Relaxed surfaces of Hf3P (I-4)

Miller indices refer to the conventional cell with roughly a = 10.7 Å, c = 5.3 Å. A slab's termination, or an adsorbate's site, needn't be the most stable one. Unless it was free, the lattice is the bulk crystal's, which may come from another functional.

A (001) slab (48 Hf and 16 P atoms), relaxed in r2SCAN:
64
Lattice="10.7259 0 0 0 10.7259 0 0 0 25.7972" pbc="T T F"
Hf 1.386 0.356 7.791
P 10.164 2.153 7.841
P 0.562 8.573 7.841
Hf 9.34 10.37 7.791
Hf 7.66 1.942 8.944
Hf 1.831 3.066 8.906
Hf 8.895 7.66 8.906
Hf 3.066 8.784 8.944
Hf 4.411 1.101 8.976
Hf 6.315 9.625 8.976
Hf 9.644 4.388 9.134
Hf 1.082 6.338 9.134
P 2.21 0.362 10.197
Hf 3.829 5.072 10.192
Hf 6.897 5.654 10.192
P 8.516 10.364 10.197
Hf 10.465 1.48 10.409
P 5.759 3.209 10.352
P 4.967 7.517 10.352
Hf 0.261 9.246 10.409
Hf 3.395 2.314 11.518
Hf 0.907 4.21 11.466
Hf 9.819 6.516 11.466
Hf 7.331 8.412 11.518
Hf 6.497 0.927 11.581
Hf 8.376 3.392 11.578
Hf 2.35 7.334 11.578
Hf 4.229 9.799 11.581
P 3.163 4.916 12.736
P 7.563 5.81 12.736
Hf 1.471 0.286 12.842
Hf 9.255 10.44 12.842
Hf 5.649 3.892 12.956
Hf 5.077 6.834 12.956
P 10.279 2.2 13.061
P 0.447 8.526 13.061
Hf 4.436 1.134 14.216
Hf 1.971 3.013 14.219
Hf 8.755 7.713 14.219
Hf 6.29 9.592 14.216
Hf 7.677 1.968 14.279
Hf 9.573 4.456 14.331
Hf 1.153 6.269 14.331
Hf 3.049 8.758 14.279
P 2.154 0.396 15.445
Hf 3.883 5.102 15.388
Hf 6.843 5.624 15.388
P 8.572 10.33 15.445
Hf 10.434 1.534 15.605
P 5.725 3.153 15.6
P 5.001 7.573 15.6
Hf 0.291 9.192 15.605
Hf 0.975 4.281 16.663
Hf 9.75 6.445 16.663
Hf 6.464 0.952 16.821
Hf 4.262 9.774 16.821
Hf 3.421 2.297 16.853
Hf 8.429 3.532 16.891
Hf 2.297 7.194 16.891
Hf 7.305 8.429 16.853
Hf 5.719 3.977 18.007
P 3.21 4.801 17.956
P 7.515 5.925 17.956
Hf 5.007 6.749 18.007

A (110) slab (24 Hf and 8 P atoms), relaxed in r2SCAN:
32
Lattice="5.2751 0 0 2.6376 7.5844 0 0 0 28.595" pbc="T T F"
Hf 5.128 3.479 7.643
Hf 6.545 6.29 7.734
P 3.896 5.78 7.892
Hf 1.413 0.834 8.078
P 4.043 1.245 8.5
Hf 2.461 3.662 9.024
Hf 5.41 5.233 10.322
Hf 2.692 6.812 10.263
Hf 5.367 2.338 10.655
Hf 2.677 0.793 10.777
Hf 2.552 3.972 11.965
P 4.126 6.329 12.434
Hf 6.724 6.744 13.048
P 3.811 1.869 13.052
Hf 1.206 1.251 13.456
Hf 5.251 4.054 13.513
Hf 2.614 3.53 15.082
Hf 3.843 6.333 15.139
Hf 4.086 0.84 15.547
P 6.449 5.716 15.543
P 1.488 1.255 16.161
Hf 5.19 3.613 16.63
Hf 5.315 6.792 17.818
Hf 2.73 5.247 17.94
Hf 5.329 0.773 18.332
Hf 2.773 2.351 18.273
Hf 5.099 3.922 19.571
P 6.68 6.339 20.095
Hf 4.051 6.75 20.517
P 1.259 1.804 20.703
Hf 3.908 1.295 20.861
Hf 2.49 4.105 20.952

A (141) slab (60 Hf and 20 P atoms), relaxed in r2SCAN with the first 24 atoms held:
80
Lattice="10.9605 0 0 -1.4399 11.8658 0 0 0 25.7855" pbc="T T F"
P 6.703 4.495 11.086
P 9.284 0.827 11.286
Hf 5.494 8.95 11.253
P 5.447 0.921 12.166
Hf 9.052 5.312 12.298
Hf 1.622 5.95 12.291
Hf -0.174 2.848 12.434
Hf 0.362 9.91 12.51
Hf 7.612 2.473 12.66
P 3.831 7.534 12.811
Hf 2.675 1.101 12.922
Hf 4.686 3.476 12.887
Hf 8.143 8.489 12.998
Hf 3.29 10.365 13.005
Hf 6.283 11.235 13.036
Hf 6.222 6.181 13.088
P -0.449 7.302 13.42
P 2.132 3.634 13.619
Hf 9.302 11.757 13.586
P 9.255 3.729 14.499
Hf 1.9 8.12 14.631
Hf 5.43 8.757 14.624
Hf 5.61 0.851 14.843
Hf 3.634 5.655 14.767
P 7.394 7.155 7.484
Hf 0.094 11.562 7.729
Hf 5.041 0.371 7.787
Hf 1.781 9.206 7.86
Hf 3.638 4.19 8.04
Hf 9.508 8.779 8.031
P 7.133 1.951 8.206
Hf 6.554 4.716 8.303
Hf 4.61 7.257 8.282
Hf 6.58 9.604 8.29
Hf 9.494 0.555 8.363
Hf 9.582 5.705 8.387
Hf 0.516 2.999 8.483
P 2.903 1.695 8.778
Hf 1.714 6.129 9.038
P 4.082 9.855 8.983
Hf 8.743 3.138 9.9
P 0.219 9.97 9.852
Hf 5.218 2.507 9.997
Hf 5.55 11.863 10.123
Hf 7.479 7.076 10.173
Hf 2.35 11.512 10.297
Hf 0.85 0.691 10.488
P -0.016 4.749 10.49
Hf 8.37 10.152 10.546
Hf -0.524 7.543 10.642
Hf 4.348 5.666 10.657
Hf 2.478 8.427 10.687
Hf 2.375 3.392 10.766
Hf 0.49 5.28 15.061
Hf 8.511 6.259 15.226
P 7.652 10.357 15.181
Hf 8.571 1.287 15.296
Hf 0.566 2.167 15.339
Hf 6.534 3.898 15.251
Hf 1.008 11.309 15.292
Hf -0.907 8.993 15.403
P 3.363 10.109 15.783
Hf 3.571 2.7 15.857
P 5.922 6.437 15.892
P 2.107 6.555 17.022
Hf 7.463 8.432 17.049
Hf 5.686 10.957 16.992
Hf 9.375 3.629 17.132
Hf 9.228 11.517 17.086
Hf 4.301 8.05 17.275
P 1.897 1.21 17.384
Hf 6.392 2.172 17.543
Hf 1.29 9.231 17.48
Hf 1.496 3.942 17.638
Hf 4.462 4.879 17.577
Hf -0.689 6.608 17.572
Hf 4.218 0.053 17.701
P 8.667 1.053 17.969
Hf 7.235 5.446 17.955
P 9.739 9.126 18.131

A (101) slab (36 Hf and 12 P atoms), relaxed in r2SCAN with the first 16 atoms held:
48
Lattice="8.0299 0 0 0.8664 7.983 0 0 0 28.5405" pbc="T T F"
Hf 5.86 3.703 12.234
Hf 7.711 6.527 12.342
Hf 4.687 6.809 12.976
P 5.784 0.944 13.051
Hf 0.755 3.786 13.401
P 2.145 6.171 13.436
Hf 0.4 0.752 13.648
Hf 3.382 1.816 13.868
P 6.467 5.218 14.363
Hf 3.716 4.554 14.889
Hf 6.432 2.664 15.111
Hf 6.373 7.707 15.454
Hf 0.71 5.854 15.712
Hf 3.319 7.581 15.668
Hf 1.369 2.783 16.166
P 7.96 0.523 16.307
Hf 7.592 5.383 7.673
Hf 1.297 7.962 7.814
Hf 5.519 0.343 8.198
P 7.542 2.411 8.232
Hf 2.539 5.382 8.659
P 3.816 7.812 8.7
Hf 2.082 2.32 8.98
Hf 5.269 3.352 9.236
P 8.126 6.784 9.71
Hf 5.446 6.13 10.142
Hf 8.162 4.225 10.319
Hf 7.233 1.284 10.698
Hf 4.196 1.15 10.883
Hf 2.432 7.39 10.936
Hf 3.113 4.346 11.378
P 1.661 2.076 11.57
Hf 4.104 2.134 17.025
Hf 5.965 4.968 17.102
Hf 2.956 5.243 17.724
P 4.949 7.394 17.784
P 8.443 4.585 18.125
Hf 7.019 2.2 18.171
Hf 7.58 7.15 18.385
Hf 1.666 0.248 18.57
P 4.73 3.633 19.128
Hf 1.984 3.044 19.561
Hf 4.712 1.078 19.911
Hf 4.656 6.089 20.003
Hf 7.031 4.276 20.28
Hf 1.476 5.934 20.353
Hf 7.778 0.975 20.695
P 6.988 6.923 20.976

A (321) slab (48 Hf and 16 P atoms), relaxed in r2SCAN with the first 27 atoms held:
64
Lattice="8.0299 0 0 3.6981 14.5834 0 0 0 25.2217" pbc="T T F"
Hf 6.616 10.251 10.686
Hf 9.64 9.569 10.816
Hf 8.878 12.475 10.777
Hf 3.781 3.765 10.934
Hf 2.979 6.772 10.956
Hf 7.954 6.951 11.127
Hf 5.794 1.306 11.353
Hf 0.731 2.361 11.477
P 6.127 12.836 11.543
P 5.5 5.939 11.712
Hf 3.855 11.377 11.856
Hf 5.03 8.476 12.539
P 10.45 13.522 12.682
P 7.676 9.014 12.862
Hf 6.408 3.771 12.958
Hf 1.304 4.926 13.144
Hf 4.884 14.506 13.277
Hf 3.448 2.147 13.368
Hf 7.907 13.824 13.408
Hf 2.049 8.02 13.525
Hf 9.276 11.027 13.547
Hf 6.221 11.207 13.718
Hf 4.062 5.562 13.944
P 0.696 2.508 14.134
Hf 7.028 6.617 14.069
P 3.768 10.195 14.303
Hf 6.454 1.049 14.447
P 5.893 5.048 7.65
Hf 5.498 9.826 7.835
P 3.226 0.557 7.873
Hf 3.32 5.266 8.216
Hf 8.341 6.033 8.17
Hf 8.433 10.961 8.245
Hf 2.553 8.251 8.285
Hf 4.784 2.557 8.373
Hf 9.256 14.175 8.485
Hf 1.66 2.588 8.601
Hf 6.128 12.728 8.788
P 7.777 8.52 8.904
Hf 3.239 11.492 8.889
P 7.199 1.7 9.116
Hf 5.524 7.137 9.283
Hf 6.78 4.221 9.993
P 4.157 9.251 10.124
P 1.398 4.738 10.233
Hf 3.859 14.108 10.327
Hf 3.074 0.682 10.619
Hf 3.219 12.691 15.148
P 5.018 3.163 15.223
P 5.83 13.264 15.531
Hf 4.727 8.017 15.605
Hf 7.622 9.107 15.616
Hf 7.54 4.095 15.896
Hf 3.788 0.735 16.015
Hf 1.692 6.422 15.994
Hf 8.251 12.195 16.033
Hf 2.48 3.473 16.055
Hf 0.68 0.918 16.295
Hf 10.327 9.826 16.353
Hf 5.22 10.817 16.558
P 7.077 6.673 16.706
P 9.965 14.335 16.822
Hf 4.904 5.205 16.905
Hf 5.928 2.245 17.46

A (411) slab (60 Hf and 20 P atoms), relaxed in r2SCAN with the first 27 atoms held:
80
Lattice="10.9605 0 0 1.4399 11.8658 0 0 0 26.3487" pbc="T T F"
Hf 6.626 2.7 11.077
Hf 4.739 5.175 11.124
Hf 1.333 0.433 11.437
Hf 9.275 1.069 11.849
P 11.41 5.705 12.166
Hf 6.692 9.689 12.224
P 7.129 5.149 12.505
Hf 3.446 2.481 12.564
Hf 3.518 9.536 12.634
Hf 9.06 7.046 12.748
Hf 0.518 3.05 12.921
P 5.05 11.728 13.122
Hf 6.382 0.638 13.16
Hf 9.619 10.096 13.168
P 12.172 10.845 13.19
Hf 2.818 5.508 13.41
Hf 5.53 7.156 13.376
Hf 11.891 7.982 13.457
Hf 8.485 3.24 13.77
Hf 5.467 3.876 14.182
P 7.602 8.513 14.499
Hf 1.444 0.631 14.558
P 3.321 7.956 14.838
Hf 10.599 5.288 14.897
Hf 9.231 0.477 14.967
Hf 5.252 9.854 15.082
Hf 7.67 5.858 15.254
P 7.984 0.113 7.674
Hf 3.382 4.066 7.733
P 5.186 11.458 8.011
Hf 5.646 1.323 8.136
Hf 11.094 3.973 8.089
Hf 1.426 8.63 8.172
Hf 9.595 9.47 8.259
P 1.743 6.036 8.445
Hf 6.223 4.386 8.477
P 8.81 5.106 8.57
Hf 4.424 6.87 8.568
Hf 2.181 1.553 8.707
Hf 8.557 2.34 8.815
Hf 11.796 11.802 8.862
Hf 6.595 9.557 9.044
Hf 3.552 10.077 9.552
Hf 10.498 6.838 9.74
P 4.267 2.867 9.869
P 10.919 2.331 10.165
Hf 7.301 6.666 10.196
Hf 8.682 11.513 10.315
Hf 1.883 4.203 10.437
Hf 4.34 0.242 10.634
P 8.832 8.85 10.733
Hf 2.466 7.287 10.823
P 5.04 8.044 10.839
Hf 11.575 9.699 10.818
Hf 9.367 4.32 11.075
Hf 4.378 1.073 15.504
P 6.936 1.769 15.526
P 10.775 2.681 15.465
Hf 2.515 3.442 15.466
Hf 9.939 8.258 15.741
Hf 1.735 9.945 15.694
Hf 8.09 10.811 15.738
Hf 4.699 6.085 16.254
Hf 1.653 6.671 16.567
P 3.771 11.369 16.805
Hf 8.63 3.402 16.913
P 10.509 10.718 17.015
Hf 6.882 8.095 17.122
Hf 5.485 3.296 17.295
Hf 10.981 0.819 17.397
Hf 3.808 8.723 17.562
Hf 0.548 3.884 17.819
P 3.125 4.555 17.816
P 6.987 5.436 17.76
Hf 9.533 6.286 17.793
Hf 6.175 11.017 17.878
Hf 7.432 0.797 17.968
Hf 2.836 1.872 17.973
Hf 11.613 8.747 18.319
Hf 8.806 9.632 18.596

A (112) slab (60 Hf and 20 P atoms), relaxed in r2SCAN with the first 26 atoms held:
80
Lattice="8.0299 0 0 0 15.1687 0 0 0 26.9391" pbc="T T F"
P 1.663 1.865 11.279
Hf 5.86 3.616 11.399
Hf 1.576 14.329 11.541
P 2.145 6.335 11.771
Hf 7.299 11.111 11.966
Hf 0.755 4.058 12.482
P 6.467 5.719 12.949
Hf 2.236 11.553 12.931
P 5.784 1.249 13.036
Hf 6.844 13.916 13.112
Hf 6.373 8.424 13.21
Hf 3.382 2.332 13.54
Hf 3.319 8.371 13.452
Hf 3.821 14.382 13.626
Hf 0.4 1.253 13.663
Hf 3.716 5.252 13.656
P 0.797 9.45 13.77
Hf 4.993 11.2 13.89
Hf 0.71 6.745 14.032
P 1.278 13.92 14.262
Hf 6.432 3.526 14.457
Hf 7.919 11.642 14.974
Hf 1.369 3.969 15.422
P 5.601 13.303 15.441
P 4.918 8.833 15.528
Hf 5.978 6.332 15.603
Hf 2.816 3.941 7.548
P 7.997 6.041 8.043
P 7.583 1.112 8.088
Hf 3.818 11.617 8.242
Hf 0.499 13.835 8.323
Hf 0.148 8.658 8.424
Hf 5.081 8.438 8.481
Hf 5.522 14.375 8.608
Hf 2.155 1.265 8.747
Hf 5.242 2.369 8.697
Hf 5.316 5.289 8.739
P 2.623 9.346 8.861
Hf 6.538 11.245 8.973
Hf 2.376 6.619 9.057
Hf 0.154 3.625 9.166
P 2.947 13.939 9.259
Hf 1.513 11.577 9.956
Hf 3.101 3.97 10.421
P 7.279 13.321 10.483
P 6.628 8.837 10.581
Hf 7.25 0.868 10.715
Hf 7.678 6.373 10.678
Hf 4.216 0.748 10.942
Hf 4.275 9.946 11.032
Hf 4.689 6.833 11.124
Hf 4.57 12.859 11.112
Hf 1.295 8.817 11.232
Hf 5.495 0.845 15.716
Hf 2.451 0.773 15.985
Hf 2.947 6.829 16.106
Hf 2.5 9.938 16.06
P 7.948 1.887 16.221
Hf 7.596 8.809 16.162
Hf 2.803 12.845 16.197
Hf 4.118 3.636 16.454
Hf 7.892 14.332 16.459
P 0.436 6.311 16.707
Hf 5.561 11.079 16.983
Hf 7.028 4.042 17.546
Hf 0.449 11.547 17.913
P 4.872 5.721 18.014
Hf 5.117 13.876 18.023
Hf 4.594 8.339 18.076
P 4.058 1.187 18.186
Hf 1.679 2.49 18.324
Hf 6.789 1.195 18.536
Hf 2.133 5.351 18.513
Hf 1.543 8.497 18.472
Hf 2.047 14.418 18.63
P 6.961 9.413 18.676
Hf 3.296 11.335 18.747
Hf 7.143 6.802 18.817
P 7.547 13.902 19.073
Hf 4.61 3.465 19.361

A (231) slab (48 Hf and 16 P atoms), relaxed in r2SCAN with the first 27 atoms held:
64
Lattice="8.0299 0 0 -3.6981 14.5834 0 0 0 25.2725" pbc="T T F"
Hf 2.954 0.239 11.043
Hf 4.249 6.191 11.015
Hf -1.304 8.687 11.033
P 1.036 12.712 11.021
Hf 3.319 3.335 11.086
Hf -1.715 11.866 11.052
P -3.286 14.039 11.108
Hf 6.373 3.569 11.166
Hf 3.968 9.69 11.23
Hf 5.978 0.436 11.709
Hf 1.267 5.524 11.873
Hf 1.002 10.284 12.11
Hf 0.71 1.993 12.173
P -1.379 6.058 12.202
P 2.53 7.879 12.59
Hf 3.354 12.247 12.682
Hf 3.716 1.538 13.643
P 6.467 2.384 13.612
Hf 4.687 4.495 13.634
Hf -2.049 10.446 13.606
Hf 0.429 12.943 13.624
P 2.145 3.712 13.699
Hf 5.051 7.59 13.677
Hf 0.076 7.825 13.758
Hf -2.329 13.945 13.821
Hf -0.319 4.692 14.3
Hf 2.999 9.779 14.464
Hf -0.064 3.739 7.666
P -0.73 8.516 8.427
Hf -2.131 13.667 8.527
Hf 2.394 2.03 8.578
Hf 5.024 4.182 8.589
Hf 4.654 7.685 8.594
P 3.087 9.839 8.612
Hf -2.457 10.526 8.556
Hf 0.897 13.949 8.668
Hf 2.287 5.328 8.871
Hf 0.601 10.799 9.122
Hf 7.509 1.214 9.277
Hf -0.737 6.021 9.434
Hf 3.311 12.411 9.564
P 4.869 1.766 9.706
Hf 1.628 8.015 9.953
P 0.758 3.604 10.083
Hf 2.751 14.541 14.658
P 0.35 10.324 14.804
Hf 2.433 6.267 14.975
Hf 0.723 1.934 15.176
P 4.246 12.193 15.154
Hf -1.604 8.829 16.139
Hf 5.925 2.535 16.217
Hf 3.115 3.427 16.194
Hf 5.447 5.711 16.216
P 0.088 6.657 16.248
Hf 3.387 0.165 16.284
P 3.946 7.989 16.334
Hf -1.343 11.911 16.277
Hf 1.809 12.088 16.36
Hf 1.459 8.891 16.77
Hf -3.422 14.151 17.04
Hf 0.322 4.141 17.18
Hf 4.184 10.568 17.192
P 2.087 14.568 17.285
P 1.657 1.808 17.647

A (210) slab (60 Hf and 20 P atoms), relaxed in r2SCAN:
80
Lattice="5.2751 0 0 0 23.9838 0 0 0 26.2547" pbc="T T F"
Hf 2.558 1.223 7.607
P 1.181 22.946 7.805
Hf 5.252 15.504 7.992
Hf 3.959 6.007 8.206
P 3.967 19.792 8.249
Hf 0.177 8.886 8.305
Hf 0.082 12.492 8.317
Hf 3.842 22.48 8.333
Hf 1.186 3.869 8.413
P 1.357 6.496 8.366
Hf 2.658 14.082 8.376
Hf 2.529 17.334 8.54
Hf 1.349 20.374 8.597
P 3.825 3.404 8.678
Hf 5.239 1.139 9.142
Hf 2.881 10.987 9.063
Hf 5.219 18.004 9.902
Hf 2.751 8.301 10.097
P 3.792 15.787 10.244
Hf 1.424 22.769 10.454
Hf 2.55 1.787 10.552
P 1.491 12.632 10.582
Hf 2.677 5.127 10.709
Hf 0.024 6.859 10.692
Hf 5.247 10.246 10.806
Hf 1.207 15.307 10.755
Hf 3.82 20.695 10.772
P 4.093 23.349 10.886
Hf 4.107 13.223 10.994
Hf 0.099 3.719 11.295
P 1.157 20.214 11.287
Hf 2.603 17.984 11.576
Hf 2.635 10.812 12.298
Hf 0.107 1.065 12.527
P 1.181 8.581 12.55
P 4.107 5.418 12.923
Hf 4.083 15.591 12.896
Hf 5.19 18.574 13.025
Hf 3.842 8.122 13.099
Hf 0.044 21.972 13.135
Hf 2.682 23.597 13.12
Hf 2.552 3.011 13.229
Hf 1.204 13.464 13.156
P 1.47 16.167 13.332
Hf 1.445 5.995 13.359
P 3.819 13.004 13.705
Hf 2.744 20.52 13.727
Hf 5.273 10.774 13.957
Hf 5.241 3.601 14.679
P 3.795 1.371 14.968
Hf 2.736 17.866 14.96
Hf 1.469 8.362 15.261
Hf 2.609 11.34 15.448
P 1.455 22.22 15.369
Hf 1.182 0.891 15.483
Hf 3.845 6.278 15.5
Hf 0.04 16.458 15.545
Hf 2.661 14.727 15.563
P 4.129 8.953 15.673
Hf 5.187 19.798 15.702
Hf 4.062 22.801 15.801
P 1.155 5.799 16.011
Hf 0.114 13.284 16.158
Hf 2.582 3.581 16.352
Hf 2.602 20.446 17.113
Hf 0.244 10.598 17.192
P 1.187 18.182 17.577
Hf 3.987 1.211 17.657
Hf 5.167 4.251 17.715
Hf 3.823 17.716 17.842
Hf 0.021 7.504 17.879
Hf 2.719 9.093 17.938
Hf 2.815 12.7 17.949
P 3.995 15.09 17.889
Hf 1.205 23.09 17.922
P 1.329 1.793 18.005
Hf 1.321 15.578 18.049
Hf 2.614 6.081 18.262
P 3.819 22.623 18.449
Hf 5.196 20.363 18.648

A (301) slab (48 Hf and 16 P atoms), relaxed in r2SCAN with the first 25 atoms held:
64
Lattice="10.7259 0 0 5.3629 9.5588 0 0 0 26.5366" pbc="T T F"
Hf 5.655 0.985 11.358
Hf 7.3 9.117 11.398
Hf 6.842 4.367 11.51
Hf 11.883 5.619 11.615
Hf 5.071 7.012 11.868
Hf 11.633 2.442 11.956
Hf 3.883 4.039 11.993
Hf 13.039 8.432 12.278
Hf 8.413 1.892 12.525
P 10.29 0.017 12.733
P 7.565 6.655 12.887
Hf 9.818 8.107 13
Hf 9.569 4.601 13.117
P 5.799 2.738 13.419
Hf 3.426 1.328 13.487
P 13.887 6.166 13.609
Hf 5.655 5.352 14.317
Hf 12.663 3.925 14.357
Hf 6.842 8.733 14.469
Hf 6.52 0.427 14.575
Hf 10.434 1.82 14.827
Hf 11.633 6.809 14.915
Hf 14.609 8.406 14.953
Hf 7.676 3.24 15.237
Hf 8.413 6.258 15.485
Hf 8.981 2.097 7.721
P 11.099 3.612 7.66
P 8.494 7.021 7.847
Hf 10.897 6.168 8.42
Hf 7.535 4.678 8.459
Hf 6.834 0 8.693
Hf 1.229 1.398 8.899
Hf 5.149 2.607 8.949
Hf 6.268 7.671 9.042
Hf 9.244 9.215 9.068
Hf 2.349 4.082 9.298
Hf 13.696 7.041 9.535
P 4.985 5.208 9.574
P 7.584 2.295 9.958
Hf 9.835 3.692 10.122
Hf 9.583 0.283 10.154
P 11.136 7.9 10.479
Hf 8.774 6.492 10.56
P 3.192 1.828 10.659
P 10.256 4.367 15.696
P 2.197 1.444 15.849
Hf 4.453 2.861 15.95
Hf 9.55 9.006 16.069
P 5.853 7.126 16.325
Hf 3.45 5.693 16.393
P 8.48 0.962 16.523
Hf 0.281 0.182 17.304
Hf 12.166 3.495 17.44
Hf 6.455 4.807 17.423
Hf 12.733 8.287 17.429
Hf 6.197 1.579 17.833
Hf 9.211 3.188 17.838
Hf 10.544 6.173 17.767
Hf 7.779 7.611 18.12
Hf 3.091 1.138 18.396
P 10.312 8.75 18.622
P 13.013 5.85 18.747
Hf 4.728 7.086 18.699
Hf 4.088 3.853 18.808

A (111) slab (60 Hf and 20 P atoms), relaxed in r2SCAN with the first 30 atoms held:
80
Lattice="11.9529 0 0 -2.328 11.724 0 0 0 25.3284" pbc="T T F"
P 10.912 2.47 10.724
P 5.718 3.503 10.689
Hf 8.036 2.198 10.763
P 2.322 5.493 10.824
Hf -0.169 6.934 10.763
Hf 3.09 2.713 10.999
Hf 3.914 7.686 11.049
Hf 7.77 11.626 11.082
Hf 4.507 10.791 11.332
Hf 8.854 7.679 11.831
Hf 0.8 0.964 12.041
Hf 0.59 4.078 12.266
P 6.274 7.075 12.25
Hf 4.438 5.083 12.48
Hf 7.533 4.647 12.624
Hf 1.402 11.679 12.726
Hf 5.807 2.028 12.928
Hf -0.269 9.015 12.928
P 2.608 9.288 12.889
P 9.366 10.32 12.854
P 8.298 0.587 12.989
Hf 9.89 2.78 13.214
Hf 1.793 6.72 13.248
Hf 6.739 9.531 13.165
Hf 10.483 5.885 13.498
Hf 2.878 2.772 13.996
Hf 4.449 7.782 14.206
P 0.298 2.169 14.416
Hf 4.239 10.895 14.432
Hf 10.415 0.177 14.645
Hf -0.854 5.821 7.878
Hf 2.926 2.037 8.024
P 8.569 5.202 8.042
Hf 0.546 10.77 7.951
Hf 6.788 3.209 8.205
Hf 9.875 2.808 8.303
P -0.291 8.356 8.485
Hf 2.042 7.071 8.595
P 4.803 7.266 8.583
Hf 3.79 9.694 8.637
Hf 8.223 0.171 8.666
Hf 9.052 7.708 8.73
P 8.251 10.478 8.67
Hf 0.349 0.808 8.865
Hf 4.101 4.726 9.008
Hf 0.826 3.915 9.229
Hf 5.223 0.92 9.657
Hf 6.731 5.883 9.874
Hf 6.544 8.97 9.927
P 2.656 0.276 10.168
Hf -1.54 9.995 10.31
Hf 1.548 9.545 10.423
Hf 9.729 4.844 10.547
Hf -0.814 11.453 14.784
Hf 7.403 6.756 14.891
P 8.631 4.383 15.029
P 3.402 5.418 14.985
Hf 5.728 4.143 15.091
Hf 9.455 8.813 15.081
P 0.024 7.345 15.159
Hf 7.778 1.837 15.415
Hf 0.754 4.612 15.39
Hf 1.631 9.594 15.398
Hf 4.412 1.054 15.784
Hf 6.543 9.525 16.104
Hf 10.42 2.738 16.428
Hf 10.219 5.897 16.647
P 3.976 8.994 16.562
Hf 2.236 6.987 16.682
Hf 1.493 1.913 16.807
Hf 5.28 6.605 16.953
P 9.255 0.347 17.116
Hf 3.648 3.929 17.126
Hf 9.3 10.943 17.233
P 0.247 11.218 17.194
Hf 4.318 11.508 17.345
P 5.983 2.46 17.352
Hf 7.562 4.587 17.408
Hf -0.516 8.675 17.388
Hf 8.398 7.78 17.693

A (121) slab (36 Hf and 12 P atoms), relaxed in r2SCAN with the first 19 atoms held:
48
Lattice="8.0299 0 0 2.5991 10.6479 0 0 0 25.6921" pbc="T T F"
Hf 5.86 3.179 11.049
Hf 2.999 10.554 11.094
P 5.784 0.344 11.544
Hf 3.102 4.104 11.484
Hf 5.449 6.257 11.841
P 8.2 7.086 12.017
P 1.663 2.017 12.363
P 3.877 8.352 12.424
Hf 8.165 4.466 12.482
Hf 6.42 9.127 12.552
Hf 9.443 9.157 13.246
Hf 4.185 1.472 13.347
Hf 7.239 1.679 13.482
Hf 2.488 6.231 13.515
Hf 5.115 4.259 13.973
Hf 4.175 10.553 14.075
Hf 2.133 3.403 14.643
Hf 7.592 6.676 14.598
Hf 4.835 7.601 15.033
Hf 6.662 10.153 7.728
P 6.655 7.507 8.11
Hf 1.434 0.498 8.22
Hf 3.826 2.719 8.415
P 6.43 3.548 8.485
Hf 6.396 0.914 8.903
P 2.435 9.171 8.923
P 2.258 4.831 8.963
Hf 4.761 5.59 8.956
Hf 7.777 5.676 9.632
Hf 4.961 8.602 9.736
Hf 0.74 2.766 9.832
Hf 8.08 8.835 10.001
Hf 3.375 0.763 10.454
Hf 2.464 7.046 10.537
P 7.505 3.813 15.078
Hf 7.137 9.703 15.357
P 9.915 10.619 15.619
P 3.407 5.526 15.825
P 3.015 1.182 15.989
Hf 5.527 2.037 16.017
Hf 9.911 8.007 16.108
Hf 0.596 1.996 16.693
Hf 5.856 4.948 16.888
Hf 8.986 5.162 16.968
Hf 4.443 9.642 17.082
Hf 6.815 7.559 17.436
Hf 3.313 3.493 17.481
Hf 3.797 6.762 18.068

A (211) slab (36 Hf and 12 P atoms), relaxed in r2SCAN with the first 18 atoms held:
48
Lattice="8.0299 0 0 -2.5991 10.6479 0 0 0 25.3108" pbc="T T F"
Hf 0.731 3.096 10.713
P 4.152 10.132 11.049
Hf 2.979 7.501 11.28
Hf -0.076 7.634 11.49
P 5.5 6.51 11.811
Hf 1.61 10.248 11.826
Hf 1.186 0.293 11.865
Hf 3.448 2.429 12.494
Hf 6.408 4.103 12.492
Hf 1.304 5.179 12.954
Hf 5.03 8.77 13.231
Hf 6.454 1.102 13.274
P 0.696 2.593 13.326
P -0.354 9.212 13.675
Hf 4.062 5.601 13.885
Hf 2.049 8.087 14.077
Hf -1.002 6.593 14.262
P 5.019 2.981 14.598
P 5.904 6.606 7.657
Hf 4.772 3.879 7.876
Hf 1.643 4.161 8.073
Hf 3.353 6.679 8.271
P -0.717 3.035 8.352
Hf 0.333 7.425 8.4
Hf 0.081 0.62 8.915
Hf 2.57 9.602 9.019
Hf 3.023 1.661 9.555
Hf -1.247 5.25 9.707
Hf 5.525 8.263 9.744
P -0.259 9.729 9.652
P 1.409 5.729 10.151
Hf 5.789 2.071 10.345
Hf 3.784 4.552 10.525
Hf 3.853 0.372 14.813
Hf 0.807 0.459 15.017
P 3.787 9.989 15.304
Hf -0.541 3.774 15.394
Hf 2.471 3.122 15.468
Hf 1.682 5.968 16.116
Hf 4.716 7.578 16.087
Hf -0.405 8.653 16.37
Hf 5.867 1.56 16.718
Hf 4.829 4.572 16.749
P -0.988 6.031 16.831
P 0.447 2.024 17.11
Hf 2.321 9.332 17.292
Hf 2.727 0.786 17.467
Hf 5.258 10.072 17.694

A (130) slab (36 Hf and 12 P atoms), relaxed in r2SCAN:
48
Lattice="5.2751 0 0 2.6376 16.9591 0 0 0 25.5753" pbc="T T F"
Hf 4.051 6.962 7.729
P 1.462 6.989 8.278
Hf 5.42 2.9 8.424
Hf 2.483 9.405 8.455
Hf 2.674 4.521 8.782
Hf 2.703 1.307 9.141
P 6.386 15.798 9.146
Hf 3.854 15.1 9.276
P 6.532 11.327 9.697
Hf 3.893 12.008 9.652
Hf 5.095 8.974 9.769
Hf 5.262 5.608 10.001
Hf 5.278 0.577 10.456
P 4.105 3.126 10.594
Hf 2.71 7.088 10.658
Hf 6.672 13.739 10.75
Hf 1.443 3.217 11.256
Hf 2.747 9.839 11.641
P 4.086 13.834 11.579
Hf 5.239 16.371 11.664
Hf 5.311 11.286 12.237
P 1.163 5.611 12.531
Hf 5.182 7.989 12.538
Hf 3.839 4.884 12.634
Hf 3.839 1.899 12.941
P 1.163 1.173 13.044
Hf 2.544 15.754 13.037
Hf 2.673 12.456 13.338
Hf 2.601 7.372 13.912
Hf 5.385 13.904 13.935
P 6.723 9.909 13.996
Hf 1.443 3.567 14.319
Hf 4.035 10.004 14.826
Hf 5.348 16.655 14.917
P 4.105 3.658 14.981
Hf 5.278 6.206 15.119
Hf 5.262 1.176 15.575
Hf 2.458 14.769 15.806
Hf 6.531 11.735 15.923
P 3.894 12.416 15.878
Hf 6.491 8.643 16.3
Hf 2.703 5.477 16.435
P 3.748 7.945 16.429
Hf 2.674 2.262 16.793
Hf 5.121 14.338 17.12
Hf 5.42 3.883 17.151
P 4.099 16.754 17.298
Hf 6.689 16.781 17.846
